Relaxed structures from a DFT study of these cases, among others:
- a parallel bilayer of SnS2 on H-MoTe2 in AbA BcA stacking; sites lettered from the bottom, anions in capitals, strained to a common lattice
- a parallel bilayer of SnS2 on H-MoTe2 in AbA CaB stacking; sites lettered from the bottom, anions in capitals, strained to a common lattice
- a parallel bilayer of SnS2 on H-MoTe2 midway between AbA BcA and AbA CaB stacking; sites lettered from the bottom, anions in capitals, strained to a common lattice
- a parallel bilayer of SnS2 on H-MoTe2 in AbA AbC stacking; sites lettered from the bottom, anions in capitals, strained to a common lattice
- a parallel bilayer of SnS2 on H-MoTe2 sliding from AbA BcA to AbA CaB stacking; sites lettered from the bottom, anions in capitals, strained to a common lattice
- a parallel bilayer of SnS2 on H-MoTe2 with its upper layer shifted 1/6 of the cell's long diagonal from AbA AbC stacking; sites lettered from the bottom, anions in capitals, strained to a common lattice
- a parallel bilayer of SnS2 on H-MoTe2 with its upper layer shifted 5/12 of the cell's long diagonal from AbA AbC stacking; sites lettered from the bottom, anions in capitals, strained to a common lattice
- a parallel bilayer of SnS2 on H-MoTe2 with its upper layer shifted 7/12 of the cell's long diagonal from AbA AbC stacking; sites lettered from the bottom, anions in capitals, strained to a common lattice

They can include metastable forms, forms that only their symmetry keeps from distorting, and reference structures, such as a clean host or a free molecule. Many lattices were held, and may come from another functional.

A free-standing sheet (1 Mo and 2 Te atoms), relaxed in r2SCAN+rVV10:
3
Lattice="3.1114 -1.7964 0 3.1114 1.7964 0 0 0 18" pbc="T T F"
Te 0 0 7.222
Mo 2.074 0 9
Te 0 0 10.778

A free-standing sheet (2 S and 1 Sn atoms), relaxed in r2SCAN+rVV10:
3
Lattice="3.1114 -1.7964 0 3.1114 1.7964 0 0 0 17" pbc="T T F"
S 0 0 7.011
Sn 2.074 0 8.5
S 4.149 0 9.989

A free-standing sheet (1 Mo, 2 S, 1 Sn and 2 Te atoms), relaxed in r2SCAN+rVV10:
6
Lattice="3.1114 -1.7964 0 3.1114 1.7964 0 0 0 24" pbc="T T F"
Te 0 0 6.75
Mo 2.074 0 8.527
Te 0 0 10.306
S 0 0 14.27
Sn 2.074 0 15.762
S 4.149 0 17.251

A free-standing sheet (1 Mo, 2 S, 1 Sn and 2 Te atoms), relaxed in r2SCAN+rVV10 with the layers' lateral shift held:
6
Lattice="3.1114 -1.7964 0 3.1114 1.7964 0 0 0 24" pbc="T T F"
Te 0.003 0 6.891
Mo 2.074 0 8.669
Te 6.219 0 10.447
S 1.046 0 14.128
Sn 3.108 0 15.621
S 5.179 0 17.11

A free-standing sheet (1 Mo, 2 S, 1 Sn and 2 Te atoms), relaxed in r2SCAN+rVV10:
6
Lattice="3.1114 -1.7964 0 3.1114 1.7964 0 0 0 24" pbc="T T F"
Te 0 0 7.099
Mo 2.074 0 8.877
Te 0 0 10.656
S 2.074 0 13.919
Sn 4.149 0 15.413
S 0 0 16.901

A free-standing sheet (1 Mo, 2 S, 1 Sn and 2 Te atoms), relaxed in r2SCAN+rVV10 with the layers' lateral shift held:
6
Lattice="3.1114 -1.7964 0 3.1114 1.7964 0 0 0 24" pbc="T T F"
Te 6.221 0 7.061
Mo 2.074 0 8.839
Te 0.002 0 10.618
S 2.584 0 13.957
Sn 4.67 0 15.451
S 0.525 0 16.94

A free-standing sheet (1 Mo, 2 S, 1 Sn and 2 Te atoms), relaxed in r2SCAN+rVV10 with the layers' lateral shift held:
6
Lattice="3.1114 -1.7964 0 3.1114 1.7964 0 0 0 24" pbc="T T F"
Te 6.222 0 7.012
Mo 2.074 0 8.79
Te 0.001 0 10.568
S 3.104 0 14.007
Sn 5.188 0 15.5
S 1.042 0 16.988

A free-standing sheet (1 Mo, 2 S, 1 Sn and 2 Te atoms), relaxed in r2SCAN+rVV10 with the layers' lateral shift held:
6
Lattice="3.1114 -1.7964 0 3.1114 1.7964 0 0 0 24" pbc="T T F"
Te 0.001 0 7.013
Mo 2.075 0 8.792
Te 6.222 0 10.569
S 3.627 0 14.007
Sn 5.705 0 15.498
S 1.558 0 16.987

A free-standing sheet (1 Mo, 2 S, 1 Sn and 2 Te atoms), relaxed in r2SCAN+rVV10:
6
Lattice="3.1114 -1.7964 0 3.1114 1.7964 0 0 0 24" pbc="T T F"
Te 0 0 7.037
Mo 2.074 0 8.815
Te 0 0 10.593
S 4.149 0 13.983
Sn 0 0 15.475
S 2.074 0 16.963

A free-standing sheet (1 Mo, 2 S, 1 Sn and 2 Te atoms), relaxed in r2SCAN+rVV10 with the layers' lateral shift held:
6
Lattice="3.1114 -1.7964 0 3.1114 1.7964 0 0 0 24" pbc="T T F"
Te 6.22 0 6.873
Mo 2.074 0 8.651
Te 0.003 0 10.429
S 5.181 0 14.146
Sn 1.039 0 15.638
S 3.115 0 17.128

A free-standing sheet (1 Mo and 2 Te atoms), relaxed in rev-vdW-DF2:
3
Lattice="3.1109 -1.7961 0 3.1109 1.7961 0 0 0 18" pbc="T T F"
Te 0 0 7.21
Mo 2.074 0 9
Te 0 0 10.79

A free-standing sheet (2 S and 1 Sn atoms), relaxed in rev-vdW-DF2:
3
Lattice="3.1109 -1.7961 0 3.1109 1.7961 0 0 0 17" pbc="T T F"
S 0 0 6.985
Sn 2.074 0 8.5
S 4.148 0 10.015

A free-standing sheet (1 Mo, 2 S, 1 Sn and 2 Te atoms), relaxed in rev-vdW-DF2:
6
Lattice="3.1109 -1.7961 0 3.1109 1.7961 0 0 0 24" pbc="T T F"
Te 0 0 6.772
Mo 2.074 0 8.562
Te 0 0 10.355
S 0 0 14.193
Sn 2.074 0 15.715
S 4.148 0 17.23

A free-standing sheet (1 Mo, 2 S, 1 Sn and 2 Te atoms), relaxed in rev-vdW-DF2 with the layers' lateral shift held:
6
Lattice="3.1109 -1.7961 0 3.1109 1.7961 0 0 0 24" pbc="T T F"
Te 0.004 0 6.914
Mo 2.074 0 8.705
Te 6.219 0 10.497
S 1.049 0 14.05
Sn 3.107 0 15.573
S 5.177 0 17.088

A free-standing sheet (1 Mo, 2 S, 1 Sn and 2 Te atoms), relaxed in rev-vdW-DF2:
6
Lattice="3.1109 -1.7961 0 3.1109 1.7961 0 0 0 24" pbc="T T F"
Te 0 0 7.135
Mo 2.074 0 8.926
Te 0 0 10.72
S 2.074 0 13.828
Sn 4.148 0 15.352
S 0 0 16.866

A free-standing sheet (1 Mo, 2 S, 1 Sn and 2 Te atoms), relaxed in rev-vdW-DF2 with the layers' lateral shift held:
6
Lattice="3.1109 -1.7961 0 3.1109 1.7961 0 0 0 24" pbc="T T F"
Te 6.219 0 7.096
Mo 2.074 0 8.886
Te 0.002 0 10.679
S 2.58 0 13.868
Sn 4.67 0 15.392
S 0.527 0 16.906

A free-standing sheet (1 Mo, 2 S, 1 Sn and 2 Te atoms), relaxed in rev-vdW-DF2 with the layers' lateral shift held:
6
Lattice="3.1109 -1.7961 0 3.1109 1.7961 0 0 0 24" pbc="T T F"
Te 6.221 0 7.04
Mo 2.074 0 8.831
Te 0.001 0 10.623
S 3.1 0 13.924
Sn 5.188 0 15.447
S 1.045 0 16.962

A free-standing sheet (1 Mo, 2 S, 1 Sn and 2 Te atoms), relaxed in rev-vdW-DF2 with the layers' lateral shift held:
6
Lattice="3.1109 -1.7961 0 3.1109 1.7961 0 0 0 24" pbc="T T F"
Te 0.001 0 7.036
Mo 2.074 0 8.828
Te 6.221 0 10.62
S 3.626 0 13.928
Sn 5.704 0 15.451
S 1.558 0 16.964

A free-standing sheet (1 Mo, 2 S, 1 Sn and 2 Te atoms), relaxed in rev-vdW-DF2:
6
Lattice="3.1109 -1.7961 0 3.1109 1.7961 0 0 0 24" pbc="T T F"
Te 0 0 7.06
Mo 2.074 0 8.852
Te 0 0 10.643
S 4.148 0 13.904
Sn 0 0 15.427
S 2.074 0 16.94

A free-standing sheet (1 Mo, 2 S, 1 Sn and 2 Te atoms), relaxed in rev-vdW-DF2 with the layers' lateral shift held:
6
Lattice="3.1109 -1.7961 0 3.1109 1.7961 0 0 0 24" pbc="T T F"
Te 6.219 0 6.889
Mo 2.074 0 8.68
Te 0.003 0 10.473
S 5.18 0 14.075
Sn 1.039 0 15.598
S 3.114 0 17.112

A free-standing sheet (1 Mo and 2 Te atoms), relaxed in optB86b-vdW:
3
Lattice="3.1064 -1.7935 0 3.1064 1.7935 0 0 0 18" pbc="T T F"
Te 0 0 7.209
Mo 2.071 0 9
Te 0 0 10.791

A free-standing sheet (2 S and 1 Sn atoms), relaxed in optB86b-vdW:
3
Lattice="3.1064 -1.7935 0 3.1064 1.7935 0 0 0 17" pbc="T T F"
S 0 0 6.985
Sn 2.071 0 8.5
S 4.142 0 10.015

A free-standing sheet (1 Mo, 2 S, 1 Sn and 2 Te atoms), relaxed in optB86b-vdW:
6
Lattice="3.1064 -1.7935 0 3.1064 1.7935 0 0 0 24" pbc="T T F"
Te 0 0 6.769
Mo 2.071 0 8.561
Te 0 0 10.354
S 0 0 14.195
Sn 2.071 0 15.717
S 4.142 0 17.233

A free-standing sheet (1 Mo, 2 S, 1 Sn and 2 Te atoms), relaxed in optB86b-vdW with the layers' lateral shift held:
6
Lattice="3.1064 -1.7935 0 3.1064 1.7935 0 0 0 24" pbc="T T F"
Te 0.004 0 6.91
Mo 2.071 0 8.702
Te 6.209 0 10.495
S 1.047 0 14.053
Sn 3.102 0 15.576
S 5.169 0 17.092

A free-standing sheet (1 Mo, 2 S, 1 Sn and 2 Te atoms), relaxed in optB86b-vdW:
6
Lattice="3.1064 -1.7935 0 3.1064 1.7935 0 0 0 24" pbc="T T F"
Te 0 0 7.129
Mo 2.071 0 8.92
Te 0 0 10.715
S 2.071 0 13.834
Sn 4.142 0 15.358
S 0 0 16.872

A free-standing sheet (1 Mo, 2 S, 1 Sn and 2 Te atoms), relaxed in optB86b-vdW with the layers' lateral shift held:
6
Lattice="3.1064 -1.7935 0 3.1064 1.7935 0 0 0 24" pbc="T T F"
Te 6.21 0 7.089
Mo 2.071 0 8.88
Te 0.002 0 10.674
S 2.576 0 13.874
Sn 4.663 0 15.398
S 0.526 0 16.913

A free-standing sheet (1 Mo, 2 S, 1 Sn and 2 Te atoms), relaxed in optB86b-vdW with the layers' lateral shift held:
6
Lattice="3.1064 -1.7935 0 3.1064 1.7935 0 0 0 24" pbc="T T F"
Te 6.212 0 7.033
Mo 2.071 0 8.825
Te 0.001 0 10.617
S 3.096 0 13.931
Sn 5.18 0 15.454
S 1.043 0 16.969

A free-standing sheet (1 Mo, 2 S, 1 Sn and 2 Te atoms), relaxed in optB86b-vdW with the layers' lateral shift held:
6
Lattice="3.1064 -1.7935 0 3.1064 1.7935 0 0 0 24" pbc="T T F"
Te 0.001 0 7.03
Mo 2.071 0 8.822
Te 6.212 0 10.615
S 3.62 0 13.934
Sn 5.696 0 15.457
S 1.556 0 16.971

A free-standing sheet (1 Mo, 2 S, 1 Sn and 2 Te atoms), relaxed in optB86b-vdW:
6
Lattice="3.1064 -1.7935 0 3.1064 1.7935 0 0 0 24" pbc="T T F"
Te 0 0 7.052
Mo 2.071 0 8.845
Te 0 0 10.637
S 4.142 0 13.912
Sn 0 0 15.434
S 2.071 0 16.948

A free-standing sheet (1 Mo, 2 S, 1 Sn and 2 Te atoms), relaxed in optB86b-vdW with the layers' lateral shift held:
6
Lattice="3.1064 -1.7935 0 3.1064 1.7935 0 0 0 24" pbc="T T F"
Te 6.21 0 6.885
Mo 2.071 0 8.677
Te 0.003 0 10.47
S 5.172 0 14.079
Sn 1.037 0 15.601
S 3.11 0 17.116

A free-standing sheet (2 S and 1 Sn atoms), relaxed in LDA:
3
Lattice="3.0609 -1.7672 0 3.0609 1.7672 0 0 0 17" pbc="T T F"
S 0 0 6.999
Sn 2.041 0 8.5
S 4.081 0 10.001

A free-standing sheet (1 Mo, 2 S, 1 Sn and 2 Te atoms), relaxed in LDA:
6
Lattice="3.0609 -1.7672 0 3.0609 1.7672 0 0 0 24" pbc="T T F"
Te 0 0 6.818
Mo 2.041 0 8.592
Te 0 0 10.367
S 0 0 14.175
Sn 2.041 0 15.683
S 4.081 0 17.184

A free-standing sheet (1 Mo, 2 S, 1 Sn and 2 Te atoms), relaxed in LDA with the layers' lateral shift held:
6
Lattice="3.0609 -1.7672 0 3.0609 1.7672 0 0 0 24" pbc="T T F"
Te 0.003 0 6.976
Mo 2.04 0 8.751
Te 6.119 0 10.526
S 1.031 0 14.015
Sn 3.057 0 15.524
S 5.095 0 17.026

A free-standing sheet (1 Mo, 2 S, 1 Sn and 2 Te atoms), relaxed in LDA:
6
Lattice="3.0609 -1.7672 0 3.0609 1.7672 0 0 0 24" pbc="T T F"
Te 0 0 7.236
Mo 2.041 0 9.01
Te 0 0 10.789
S 2.041 0 13.753
Sn 4.081 0 15.265
S 0 0 16.765

A free-standing sheet (1 Mo, 2 S, 1 Sn and 2 Te atoms), relaxed in LDA with the layers' lateral shift held:
6
Lattice="3.0609 -1.7672 0 3.0609 1.7672 0 0 0 24" pbc="T T F"
Te 6.119 0 7.19
Mo 2.041 0 8.964
Te 0.002 0 10.742
S 2.537 0 13.799
Sn 4.596 0 15.312
S 0.52 0 16.812

A free-standing sheet (1 Mo, 2 S, 1 Sn and 2 Te atoms), relaxed in LDA with the layers' lateral shift held:
6
Lattice="3.0609 -1.7672 0 3.0609 1.7672 0 0 0 24" pbc="T T F"
Te 6.12 0 7.125
Mo 2.041 0 8.9
Te 0.001 0 10.676
S 3.048 0 13.865
Sn 5.105 0 15.376
S 1.029 0 16.876

A free-standing sheet (1 Mo, 2 S, 1 Sn and 2 Te atoms), relaxed in LDA with the layers' lateral shift held:
6
Lattice="3.0609 -1.7672 0 3.0609 1.7672 0 0 0 24" pbc="T T F"
Te 0 0 7.115
Mo 2.041 0 8.89
Te 0 0 10.665
S 3.566 0 13.876
Sn 5.613 0 15.386
S 1.535 0 16.885

A free-standing sheet (1 Mo, 2 S, 1 Sn and 2 Te atoms), relaxed in LDA:
6
Lattice="3.0609 -1.7672 0 3.0609 1.7672 0 0 0 24" pbc="T T F"
Te 0 0 7.144
Mo 2.041 0 8.92
Te 0 0 10.695
S 4.081 0 13.847
Sn 0 0 15.357
S 2.041 0 16.856

A free-standing sheet (1 Mo, 2 S, 1 Sn and 2 Te atoms), relaxed in LDA with the layers' lateral shift held:
6
Lattice="3.0609 -1.7672 0 3.0609 1.7672 0 0 0 24" pbc="T T F"
Te 6.12 0 6.943
Mo 2.041 0 8.717
Te 0.001 0 10.492
S 5.098 0 14.05
Sn 1.022 0 15.558
S 3.063 0 17.059

A free-standing sheet (1 Mo, 2 S, 1 Sn and 2 Te atoms), relaxed in r2SCAN+rVV10 with the layers' lateral shift held:
6
Lattice="3.1114 -1.7964 0 3.1114 1.7964 0 0 0 24" pbc="T T F"
Te 3.111 1.793 6.956
Mo 2.074 0 8.734
Te 3.112 -1.793 10.512
S 3.106 0.441 14.062
Sn 5.187 0.452 15.555
S 1.041 0.455 17.044
